Relaxed structures: amorphous SiO2/HfO2 with an oxide layer of 75% Zr and 25% Ba

Each slab has the added oxide between SiO2 below and HfO2 above. Learned potentials melted, quenched and relaxed it. DFT then relaxed only its middle, for up to 12 steps.

A slab (Ba2Hf24O110Si24Zr6), relaxed in r2SCAN:
166
Lattice="10.5 0 0 0 10.5 0 0 0 29" pbc="T T F"
O 9.89 1.242 5.022
O 2.17 0.05 5.063
O 4.675 0.869 5.088
O 7.197 1.579 5.265
O 4.207 8.718 5.425
O 5.341 3.475 5.544
Si 0.76 0.581 5.716
Si 3.661 10.243 5.693
Si 5.706 1.906 5.808
O 4.379 6.017 5.802
O 2.787 3.875 5.905
Si 8.631 1.666 6.016
Si 4.265 4.461 6.257
Si 4.683 7.5 6.415
O 0.191 9.733 6.422
O 1.183 1.843 6.641
O 8.65 3.185 6.605
O 0.354 4.46 6.573
O 6.298 7.531 6.677
Si 1.56 3.396 6.852
O 8.454 5.859 6.98
Si 9.352 4.511 7.209
O 8.646 0.603 7.258
O 3.704 10.429 7.318
O 5.608 1.663 7.425
Si 7.62 7.162 7.564
O 8.622 8.437 7.561
Si 9.533 9.768 7.565
O 3.813 7.754 7.771
O 4.452 4.374 7.882
Si 4.726 0.668 8.348
O 2.054 3.38 8.398
O 9.582 4.357 8.805
O 10.303 9.945 9.01
O 6.949 6.998 9.095
Si 3.633 3.609 9.15
Si 3.108 7.774 9.174
O 2.412 9.233 9.302
O 3.704 1.693 9.355
O 1.79 6.817 9.414
O 5.428 10.256 9.387
O 5.273 3.66 9.932
Si 1.052 9.745 10.017
O 4.314 7.326 10.164
Si 9.477 4.685 10.348
Si 5.929 7.232 10.36
O 2.902 4.25 10.503
O 9.806 6.299 10.511
O 1.611 0.626 10.719
Si 0.793 6.95 10.706
Si 3.231 0.882 10.801
O 7.979 4.238 10.785
Si 6.339 4.279 10.931
O 0.199 3.939 11.141
O 0.632 8.536 11.07
O 6.099 5.88 11.311
O 6.255 8.517 11.33
O 3.81 9.979 11.414
Si 1.71 4.446 11.567
O 3.8 1.957 11.874
O 1.507 6.061 11.877
Si 5.301 9.681 11.963
O 6.052 0.657 12.222
O 6.092 3.427 12.319
Si 5.243 2.067 12.598
O 2.166 3.715 12.931
O 5.074 9.142 13.525
O 5.071 2.129 14.182
Ba 6.315 5.967 14.248
Si 1.669 3.035 14.303
O 9.139 5.704 14.291
O 9.933 9.715 14.283
O 1.567 1.448 14.402
O 0.226 3.676 14.549
Zr 9.658 7.728 14.592
O 7.797 7.999 14.618
Ba 7.442 10.447 14.582
O 8.05 3.315 14.915
O 1.983 8.837 14.875
Si 9.354 4.316 15.046
O 3.69 6.675 15.112
Hf 3.944 8.874 15.154
O 2.736 3.511 15.484
Zr 0.916 10.362 15.463
O 3.67 0.282 15.862
Hf 4.375 2.115 16.003
Zr 3.263 5.375 16.422
O 10.284 7.851 16.404
O 9.57 1.128 16.486
O 5.033 4.332 16.548
O 5.282 8.267 16.495
O 6.252 1.405 16.567
O 9.426 4.291 16.688
Hf 8.155 2.477 16.761
O 1.192 10.028 17.552
O 1.688 5.669 17.752
O 4.089 2.416 18.18
O 4.139 6.213 18.234
O 1.322 2.687 18.29
O 6.744 6.228 18.282
Hf 0.054 8.113 18.347
O 6.771 2.888 18.379
O 6.735 9.768 18.353
O 9.293 2.662 18.491
O 9.633 6.29 18.543
Zr 5.542 8.054 18.465
O 9.39 9.724 18.472
O 4.217 9.794 18.477
Hf 0.112 0.978 18.558
Zr 0.167 4.447 18.552
Zr 5.597 4.599 18.631
Hf 5.57 0.906 18.683
O 1.754 7.974 19.498
Hf 2.784 2.635 19.788
Hf 2.824 6.173 19.811
O 1.701 0.814 19.929
Hf 8.127 6.299 19.908
Hf 2.913 9.676 19.913
Hf 8.03 2.804 20.043
Hf 8.065 9.714 19.955
O 1.7 4.492 20.06
O 6.957 7.975 20.097
O 6.939 1.028 20.161
O 4.224 4.434 20.2
O 6.963 4.571 20.224
O 9.502 4.43 20.333
O 4.189 7.899 20.312
O 4.229 1.013 20.364
O 9.499 0.975 20.363
O 9.498 8.024 20.357
O 3.1 2.715 22.012
O 8.351 2.708 22.008
O 3.093 6.224 22.016
O 8.345 6.218 22.009
O 3.091 9.721 22.013
O 8.342 9.719 22.006
O 0.379 2.716 22.2
O 5.628 2.716 22.2
O 0.371 6.218 22.207
O 5.62 6.219 22.21
O 0.369 9.719 22.207
O 5.619 9.717 22.209
Hf 4.507 0.968 22.495
Hf 9.757 0.968 22.492
Hf 4.511 4.465 22.497
Hf 9.762 4.464 22.491
Hf 4.505 7.97 22.501
Hf 9.756 7.969 22.493
Hf 1.844 2.716 23.595
Hf 7.096 2.713 23.591
Hf 1.842 6.218 23.598
Hf 7.095 6.216 23.594
Hf 1.84 9.719 23.597
Hf 7.092 9.717 23.593
O 0.693 0.972 24.022
O 3.135 0.969 23.97
O 5.945 0.97 24.021
O 8.385 0.963 23.966
O 0.699 4.465 24.02
O 3.139 4.467 23.965
O 5.951 4.464 24.021
O 8.39 4.462 23.959
O 0.693 7.969 24.02
O 3.134 7.973 23.973
O 5.946 7.967 24.023
O 8.386 7.968 23.964

A slab (Ba2Hf24O110Si24Zr6), relaxed in r2SCAN:
166
Lattice="10.5 0 0 0 10.5 0 0 0 29" pbc="T T F"
O 2.688 8.373 5.106
O 5.634 8.903 5.146
O 8.114 7.74 5.203
O 8.917 5.226 5.438
O 0.233 7.231 5.427
O 9.83 2.774 5.651
O 2.514 5.866 5.776
Si 4.132 8.754 5.808
O 1.936 1.716 5.926
O 7.098 3.295 5.855
Si 9.237 6.753 5.866
Si 7.04 8.724 5.95
Si 1.753 7.309 5.953
O 4.581 2.198 6.116
O 4.945 4.82 6.096
Si 8.638 3.799 6.152
O 7.721 10.191 6.169
O 3.812 10.216 6.416
O 10.269 0.332 6.522
Si 0.407 1.832 6.478
Si 5.612 3.394 6.52
Si 3.354 1.25 6.627
Si 3.883 5.871 6.671
O 4.424 7.41 6.696
Si 8.854 0.055 7.282
O 9.16 6.843 7.489
O 6.888 8.104 7.472
O 1.863 7.658 7.573
O 8.757 3.938 7.778
O 0.353 2.418 8.016
O 8.46 1.379 8.132
O 5.71 3.415 8.124
O 3.043 1.366 8.196
O 3.432 5.638 8.226
Si 8.254 7.881 8.343
O 9.001 9.326 8.326
Si 9.342 2.672 8.61
Si 2.546 6.866 8.851
O 6.063 5.758 9.325
O 3.5 8.134 9.335
Si 5.808 4.177 9.502
O 8.175 7.265 9.809
O 1.703 6.535 10.214
O 9.262 2.506 10.253
O 7.051 3.6 10.331
Ba 2.222 1.321 10.351
O 4.479 3.88 10.367
Si 6.753 6.775 10.375
O 5.914 8.133 10.46
Si 4.357 8.399 10.664
O 6.916 1.014 10.851
O 4.425 9.99 11.043
Si 7.794 2.388 11.07
Si 5.62 0.455 11.731
O 3.701 7.354 11.743
O 6.861 6.119 11.796
Si 2.082 7.007 11.773
O 4.623 1.741 11.876
Si 4.471 3.348 11.897
O 2.955 3.645 12.306
O 1.457 8.374 12.366
O 7.874 2.689 12.665
O 5.592 3.986 12.806
O 1.639 5.801 12.785
O 6.204 10.299 13.047
Si 6.915 6.413 13.385
Si 2.367 4.546 13.553
O 1.966 0.774 13.659
Si 6.915 3.574 13.697
O 7.793 7.726 13.71
O 7.623 5.039 13.893
O 5.51 6.963 14.007
O 1.301 3.423 14.145
Zr 2.208 9.231 14.108
O 3.573 5.052 14.483
O 4.159 9.12 14.518
Zr 6.266 8.947 14.56
Si 2.042 2.003 14.698
O 3.571 2.374 14.993
O 6.368 2.973 15.058
Ba 9.985 7.085 15.051
O 0.377 9.535 15.086
O 2.251 7.533 15.221
O 9.22 1.967 15.394
Zr 4.118 6.897 15.702
O 7.877 9.511 15.812
O 0.847 5.168 16.038
Zr 9.617 0.192 16.059
O 1.24 1.751 16.107
Zr 4.609 3.72 16.063
Zr 10.018 3.644 16.234
O 5.841 5.524 16.243
O 8.714 5.113 16.273
O 5.665 8.22 16.476
O 3.47 5.244 16.941
Hf 7.221 5.216 17.625
O 3.502 2.884 17.74
O 5.972 3.454 17.798
Hf 1.651 5.604 17.79
O 0.414 7.338 17.754
Hf 6.989 9.005 17.83
O 0.421 10.464 17.802
O 5.853 0.279 17.903
O 8.4 0.259 17.896
O 8.619 3.279 17.927
O 7.974 7.161 17.931
O 3.073 7.403 17.882
O 0.777 3.596 17.977
O 2.986 10.495 17.986
Hf 1.826 1.731 18.177
Hf 7.041 1.838 18.415
Hf 1.7 8.877 18.382
O 5.568 5.513 19.182
O 5.487 8.68 19.257
Hf 4.424 0.094 19.415
Hf 4.441 3.64 19.384
Hf 9.497 7.11 19.386
Hf 9.652 0.068 19.525
Hf 9.817 3.673 19.537
O 0.302 5.489 19.485
Hf 4.318 7.024 19.48
O 0.318 1.787 19.623
O 5.554 1.901 19.798
O 3.039 5.264 19.8
O 8.316 5.268 19.796
O 0.281 8.828 19.811
O 8.226 8.926 19.804
O 3.01 1.803 19.921
O 8.277 1.782 19.992
O 3.007 8.862 19.973
O 4.16 0.075 21.563
O 9.409 0.076 21.562
O 4.155 3.585 21.56
O 9.406 3.577 21.562
O 4.161 7.077 21.56
O 9.41 7.079 21.56
O 1.633 0.078 21.758
O 6.883 0.077 21.754
O 1.63 3.578 21.758
O 6.88 3.578 21.756
O 1.636 7.08 21.752
O 6.885 7.079 21.759
Hf 2.746 1.829 22.047
Hf 7.997 1.828 22.046
Hf 2.749 5.329 22.044
Hf 7.997 5.328 22.046
Hf 2.752 8.829 22.046
Hf 8.002 8.828 22.047
Hf 0.164 0.076 23.146
Hf 5.417 0.076 23.144
Hf 0.16 3.577 23.146
Hf 5.409 3.578 23.144
Hf 0.167 7.078 23.142
Hf 5.414 7.078 23.146
O 4.12 1.834 23.515
O 9.369 1.829 23.519
O 4.117 5.331 23.521
O 9.37 5.331 23.517
O 4.125 8.827 23.52
O 9.376 8.829 23.52
O 1.31 1.827 23.573
O 6.56 1.826 23.569
O 1.31 5.329 23.567
O 6.559 5.327 23.57
O 1.317 8.827 23.569
O 6.566 8.829 23.572

A slab (Ba2Hf24O110Si24Zr6), relaxed in r2SCAN:
166
Lattice="10.5 0 0 0 10.5 0 0 0 29" pbc="T T F"
O 8.064 9.692 5.064
O 6.904 7.275 5.305
O 8.141 2.042 5.505
O 1.685 6.778 5.575
O 9.667 7.594 5.579
O 1.143 9.414 5.569
O 4.306 6.373 5.701
Si 8.178 8.204 5.769
O 1.596 1.596 5.882
O 2.412 4.269 5.943
Si 8.206 0.493 6.058
Si 0.683 7.931 6.103
Si 2.838 5.842 6.228
O 10.346 3.455 6.257
Si 5.647 7.048 6.357
Si 0.858 0.258 6.45
Si 1.409 3.101 6.516
O 9.749 0.4 6.573
Si 8.802 3.103 6.582
O 8.108 4.556 6.756
O 5.395 8.51 7.086
O 6.993 0.261 7.153
O 7.948 8.412 7.389
O 6.148 6.028 7.505
O 0.767 7.976 7.733
O 2.857 6.079 7.822
Si 6.639 9.309 7.822
O 8.52 2.298 7.978
O 1.36 10.481 7.973
O 1.627 2.932 8.102
Si 7.375 5.182 8.074
Si 0.899 9.18 8.824
O 6.852 3.969 9.008
O 8.453 5.996 8.963
Si 3.299 5.816 9.365
O 6.424 9.364 9.405
Si 7.948 2.841 9.452
Si 2.005 3.276 9.601
O 3.346 4.202 9.634
O 10.01 9.342 9.636
O 4.737 6.438 9.79
O 2.045 9.075 9.987
O 0.794 4.188 10.129
O 2.053 6.415 10.258
O 7.434 1.639 10.392
O 8.812 3.81 10.45
Si 8.563 5.43 10.491
O 2.088 1.998 10.557
Si 0.944 5.509 11.024
Si 6.603 9.232 10.999
O 7.155 5.847 11.182
O 9.909 6.069 11.159
Si 5.6 6.388 11.196
Si 9.663 9.609 11.194
O 8.171 9.012 11.422
O 5.809 7.968 11.621
Si 2.043 9.155 11.59
O 9.919 0.557 11.729
O 6.031 0.056 11.761
Si 6.84 1.501 11.931
O 0.42 8.674 12.036
O 2.336 0.106 12.223
Si 2.164 1.734 12.161
O 4.725 5.502 12.176
O 2.998 8.117 12.328
O 6.193 2.844 12.484
O 1.5 5.136 12.498
O 3.377 2.599 12.779
O 7.773 1.137 13.244
O 0.96 2.129 13.179
Zr 3.501 4.51 13.412
Zr 9.738 1.257 13.76
O 9.075 3.387 13.802
Si 0.093 8.281 13.8
O 10.046 6.78 13.88
Si 3.174 8.16 13.983
Zr 0.017 4.774 14.072
O 9.642 9.524 14.096
O 3.788 6.697 14.364
O 1.585 8.366 14.444
Zr 6.876 3.188 14.463
O 4.032 9.383 14.503
Ba 6.63 9.488 14.555
O 4.944 4.1 14.709
O 1.948 4.367 14.9
O 7.183 5.243 15.112
O 5.983 1.484 15.338
Ba 3.026 1.005 15.715
O 9.989 1.248 15.748
Zr 5.292 6.038 15.723
O 10.232 4.846 16.016
O 7.812 2.964 16.368
O 5.818 7.876 16.375
O 3.693 5.486 16.793
Hf 1.687 4.735 16.918
Zr 8.288 4.987 16.881
Hf 6.456 1.445 17.281
O 9.07 6.718 17.459
O 4.63 0.603 17.643
O 6.308 5.708 17.585
O 1.346 0.496 17.718
Hf 10.067 1.469 17.707
O 7.007 9.941 17.799
O 2.971 3.422 17.92
O 0.517 3.253 17.951
O 1.32 6.372 18.109
O 5.818 3.131 18.188
Hf 6.247 7.707 18.351
Hf 4.546 4.755 18.576
O 8.135 1.678 18.701
O 4.426 6.885 18.924
O 9.709 10.194 18.888
O 8.474 4.666 18.968
Hf 9.734 6.577 19.286
O 2.938 9.049 19.415
Hf 4.373 0.07 19.505
O 8.093 7.994 19.483
Hf 1.209 10.207 19.536
Hf 1.828 3.125 19.632
Hf 7.83 10.042 19.616
Hf 7.192 3.314 19.703
Hf 2.476 6.936 19.681
O 2.914 1.35 19.872
O 3.031 4.934 19.92
O 5.753 8.979 19.928
O 0.563 8.159 20.041
O 5.981 1.294 20.119
O 0.414 1.601 20.107
O 5.859 4.756 20.159
O 0.399 5.069 20.164
O 1.835 3.216 21.746
O 1.84 6.711 21.745
O 1.835 10.209 21.745
O 7.091 3.212 21.754
O 7.091 6.706 21.75
O 7.085 10.215 21.752
O 4.561 3.212 21.939
O 9.811 3.216 21.95
O 4.564 6.712 21.947
O 9.812 6.715 21.942
O 4.559 10.214 21.948
O 9.805 10.212 21.937
Hf 0.421 1.462 22.226
Hf 5.676 1.464 22.237
Hf 0.426 4.966 22.231
Hf 5.678 4.961 22.233
Hf 0.425 8.465 22.227
Hf 5.674 8.463 22.234
Hf 3.088 3.211 23.33
Hf 8.339 3.213 23.34
Hf 3.088 6.711 23.333
Hf 8.341 6.712 23.335
Hf 3.085 10.212 23.332
Hf 8.339 10.211 23.334
O 1.789 1.462 23.698
O 7.042 1.466 23.713
O 1.79 4.967 23.708
O 7.042 4.962 23.712
O 1.792 8.464 23.702
O 7.045 8.462 23.704
O 4.23 1.466 23.758
O 9.484 1.458 23.754
O 4.232 4.958 23.753
O 9.486 4.967 23.758
O 4.233 8.461 23.758
O 9.486 8.465 23.755

A slab (Ba2Hf24O110Si24Zr6), relaxed in r2SCAN:
166
Lattice="10.5 0 0 0 10.5 0 0 0 29" pbc="T T F"
O 3.106 8.949 5.029
O 0.48 10.253 5.058
O 5.95 8.423 5.18
O 4.925 0.256 5.509
O 8.492 9.428 5.617
Si 4.584 9.181 5.707
O 8.967 1.576 5.758
Si 1.683 9.349 5.752
Si 9.61 0.079 5.936
O 7.892 6.78 5.855
Si 7.364 8.308 6.024
O 0.907 7.991 6.145
O 6.48 2.259 6.272
O 8.209 4.13 6.448
O 10.202 5.732 6.568
Si 5.309 1.259 6.713
Si 8.014 2.541 6.68
Si 8.597 5.654 6.799
O 3.987 2.076 7.082
O 2.145 10.183 7.064
Si 0.682 6.831 7.224
O 4.511 8.769 7.301
O 10.131 0.107 7.494
O 2.105 6.207 7.595
O 7.072 8.589 7.607
O 5.833 0.377 7.976
O 1.533 2.036 8.042
Si 1.116 0.447 8.057
Si 5.747 9.278 8.246
O 8.243 2.182 8.252
Si 3.064 2.583 8.28
O 3.358 4.165 8.348
O 8.265 6.064 8.349
O 0.012 7.313 8.628
Si 2.675 5.5 8.915
Si 9.062 7.156 9.344
O 0.927 10.263 9.535
O 3.47 1.64 9.632
O 3.486 6.677 9.678
Si 8.531 2.199 9.822
O 1.357 4.938 9.776
O 5.908 9.062 9.815
O 9.068 8.676 9.948
O 9.171 0.795 10.162
O 9.606 3.401 10.252
Si 10.04 9.965 10.422
O 7.069 2.289 10.503
O 7.229 7.003 10.487
O 9.382 5.928 10.586
O 3.279 9.426 10.581
Si 0.067 4.633 10.711
Si 3.587 0.555 10.877
Si 3.37 7.786 10.924
Si 6.281 8.217 11.142
O 5.141 0.58 11.46
Si 7.947 5.962 11.521
O 7.041 4.683 11.694
O 4.833 7.713 11.66
Si 6.423 1.582 11.827
O 2.332 7.156 11.952
O 10.281 9.855 11.985
O 2.624 0.999 12.099
O 0.505 4.728 12.228
O 4.432 5.043 12.456
O 6.989 8.643 12.497
O 7.618 0.865 12.598
O 5.696 2.73 12.709
Si 5.83 4.338 12.833
O 8.419 6.568 12.897
Zr 2.498 5.275 12.976
O 0.34 1.782 13.41
Si 1.983 1.783 13.412
O 2.46 3.319 13.462
Zr 9.372 0.321 13.594
Si 7.758 7.715 13.919
Ba 4.53 9.395 14.023
O 6.478 4.78 14.213
O 8.735 8.98 14.205
Ba 9.374 3.895 14.516
O 2.492 0.951 14.729
O 2.41 6.108 14.722
O 6.298 7.526 14.651
O 8.294 1.362 15.143
O 8.561 6.885 15.327
O 0.116 10.219 15.258
Hf 6.62 5.903 15.96
Zr 9.712 8.521 16.068
Zr 1.303 1.034 16.444
O 7.741 4.242 16.383
O 4.11 8.389 16.361
Zr 2.987 6.754 16.518
O 0.133 2.671 16.636
O 4.693 5.401 16.567
O 1.161 7.928 16.659
Zr 7.369 1.013 16.822
O 5.669 2.125 16.77
O 8.155 9.536 16.831
O 2.586 2.683 17.109
Hf 4.485 3.425 17.604
O 7.207 6.533 17.825
O 2.395 5.249 17.929
O 6.111 10.153 17.89
O 10.465 10.455 17.871
O 2.568 10.453 17.961
Hf 1.049 3.72 18.156
O 9.842 4.919 18.185
Hf 8.043 3.926 18.262
O 9.608 7.941 18.258
Hf 4.402 9.268 18.289
O 8.411 1.95 18.414
O 6.098 4.238 18.638
O 2.937 7.754 18.613
Hf 7.536 8.664 18.644
Hf 1.069 8.792 18.582
O 5.596 7.922 19.166
O 3.899 2.601 19.344
O 0.891 2.161 19.423
Hf 9.778 0.798 19.615
Hf 6.256 6.052 19.708
Hf 9.626 6.358 19.734
Hf 2.756 1.115 19.779
Hf 2.546 6.136 19.814
O 0.873 7.392 20.024
O 8.258 10.048 19.968
O 1.016 4.816 20.149
O 8.068 4.848 20.148
O 4.108 10.149 20.102
O 4.372 5.391 20.173
O 7.935 7.354 20.177
O 0.951 10.151 20.203
O 2.69 0.85 21.837
O 6.192 0.85 21.84
O 9.692 0.851 21.84
O 2.693 6.102 21.846
O 6.192 6.098 21.843
O 9.695 6.102 21.843
O 2.695 3.574 22.035
O 6.194 3.571 22.037
O 9.695 3.575 22.04
O 2.695 8.823 22.038
O 6.195 8.821 22.035
O 9.693 8.823 22.037
Hf 0.944 4.689 22.328
Hf 4.445 4.688 22.325
Hf 7.945 4.686 22.325
Hf 0.943 9.937 22.321
Hf 4.446 9.935 22.32
Hf 7.945 9.937 22.323
Hf 2.694 2.099 23.423
Hf 6.193 2.099 23.426
Hf 9.694 2.099 23.426
Hf 2.693 7.352 23.43
Hf 6.194 7.35 23.427
Hf 9.693 7.351 23.427
O 0.944 0.804 23.793
O 4.444 0.804 23.791
O 7.945 0.803 23.797
O 0.947 3.245 23.85
O 0.943 6.056 23.801
O 4.445 6.054 23.799
O 7.944 6.054 23.796
O 0.943 8.498 23.85
O 4.444 3.245 23.851
O 7.943 3.245 23.852
O 4.445 8.496 23.851
O 7.942 8.496 23.851

A slab (Ba2Hf24O110Si24Zr6), relaxed in r2SCAN:
166
Lattice="10.5 0 0 0 10.5 0 0 0 29" pbc="T T F"
O 5.563 3.87 5.074
O 8.309 4.967 5.088
O 2.836 3.386 5.308
O 0.028 6.51 5.348
O 0.514 9.245 5.464
O 0.252 3.848 5.572
O 1.137 1.319 5.766
Si 7.028 4.199 5.776
Si 9.777 5.136 5.81
O 6.629 0.207 5.968
O 9.182 0.542 5.987
O 7.637 2.713 5.984
Si 1.472 2.885 6.045
Si 4.324 3.213 5.95
O 4.456 1.588 6.079
O 4.326 9.26 6.128
Si 0.607 7.782 6.178
Si 0.201 0.11 6.299
Si 5.103 0.162 6.52
Si 7.81 1.194 6.484
O 2.194 7.564 6.496
O 6.644 5.121 7.071
Si 3.623 8.075 7.067
O 4.559 6.758 7.28
O 4.365 4.037 7.373
O 9.522 5.233 7.397
O 10.154 7.907 7.501
O 1.792 2.909 7.636
Si 5.218 5.362 7.839
O 0.399 10.289 7.92
O 5.194 0.178 8.128
O 7.838 1.337 8.086
O 3.38 8.829 8.492
Si 10.381 8.952 8.733
Si 9.663 4.844 8.918
Si 1.655 3.481 9.131
O 8.89 3.471 9.16
O 0.77 4.824 9.15
Si 4.311 9.93 9.216
O 5.55 5.573 9.408
Si 8.018 2.13 9.487
O 0.948 8.158 9.683
O 9.075 9.091 9.718
O 3.038 3.868 9.889
O 9.135 5.931 9.968
O 3.491 0.543 10.087
O 0.874 2.474 10.07
O 6.654 2.398 10.218
O 5.276 9.155 10.19
O 9.043 1.286 10.472
O 2.828 6.432 10.576
O 0.949 0.183 10.925
Si 1.818 7.652 10.939
Si 0.022 1.53 11.036
Si 5.824 5.673 11.002
Si 3.1 4.93 11.116
Si 2.504 0.021 11.275
Si 8.659 8.951 11.297
O 2.74 8.924 11.361
O 7.239 5.105 11.528
Si 8.695 5.849 11.52
O 5.741 7.145 11.635
O 4.638 4.774 11.682
Si 5.742 8.751 11.661
O 7.19 9.491 11.676
O 8.638 7.419 11.898
Ba 5.394 2.007 12.15
O 2.137 4.564 12.337
O 0.959 7.208 12.257
O 9.657 9.671 12.33
O 2.866 0.937 12.587
O 0.065 2.045 12.568
O 9.626 5.043 12.559
O 4.899 9.342 12.879
Zr 0.147 8.564 13.607
Zr 0.763 4.973 13.667
O 1.894 9.547 13.887
Zr 1.233 1.161 13.963
Zr 3.842 9.901 14.501
O 1.432 3.266 14.617
O 5.312 0.796 14.722
O 9.522 7.623 14.88
O 10.335 10.437 14.893
O 1.509 6.446 14.957
O 2.617 1.054 15.504
O 9.82 4.917 15.693
O 3.955 8.389 15.726
O 4.724 5.617 15.807
O 6.813 3.623 16.028
O 8.211 1.312 16.219
O 4.339 3.035 16.276
Hf 3.083 6.71 16.294
Hf 6.171 1.302 16.391
Hf 2.288 2.86 16.437
Hf 10.417 6.857 16.439
Zr 8.916 3.329 16.451
Si 5.364 4.306 16.506
O 0.148 2.164 16.636
Zr 9.965 0.227 16.802
O 2.211 4.885 17.016
O 1.509 8.024 16.98
O 9.506 8.702 17.375
O 5.807 10.22 17.555
O 5.509 4.728 18.076
O 1.457 0.031 18.223
O 5.851 2.106 18.184
O 8.863 3.508 18.434
O 0.029 6.056 18.353
O 2.057 2.9 18.505
O 2.952 6.816 18.619
O 8.936 0.374 18.688
Hf 1.915 8.644 18.889
Hf 1.957 4.925 19.063
O 8.105 7.008 19.156
Hf 8.859 8.852 19.259
Hf 5.604 0.394 19.451
Ba 5.471 7.042 19.455
Hf 5.463 3.387 19.617
Hf 9.027 5.306 19.577
Hf 2.075 1.271 19.71
O 4.076 1.718 19.918
Hf 8.893 1.931 19.895
O 3.547 9.514 19.859
O 0.238 8.838 20.038
O 3.695 4.416 20.086
O 7.034 9.414 20.072
O 0.259 4.425 20.184
O 7.204 4.425 20.174
O 0.278 1.729 20.311
O 6.932 1.773 20.279
O 1.937 0.38 21.727
O 5.442 0.378 21.726
O 8.94 0.381 21.727
O 1.946 5.63 21.74
O 5.445 5.629 21.74
O 8.947 5.635 21.746
O 1.941 3.103 21.931
O 5.444 3.102 21.929
O 8.943 3.107 21.935
O 5.444 8.348 21.924
O 1.945 8.35 21.924
O 8.944 8.353 21.932
Hf 0.194 4.221 22.228
Hf 3.693 4.218 22.22
Hf 7.193 4.221 22.225
Hf 0.195 9.469 22.208
Hf 3.694 9.467 22.206
Hf 7.193 9.466 22.21
Hf 1.94 1.628 23.315
Hf 5.441 1.628 23.313
Hf 8.94 1.628 23.316
Hf 1.947 6.884 23.322
Hf 5.444 6.882 23.323
Hf 8.946 6.885 23.328
O 0.189 0.334 23.683
O 3.692 0.335 23.678
O 7.19 0.334 23.683
O 0.191 2.775 23.749
O 3.691 2.776 23.744
O 7.19 2.776 23.748
O 0.202 5.588 23.703
O 3.697 5.587 23.695
O 7.194 5.587 23.7
O 0.198 8.031 23.742
O 3.695 8.032 23.743
O 7.192 8.03 23.744
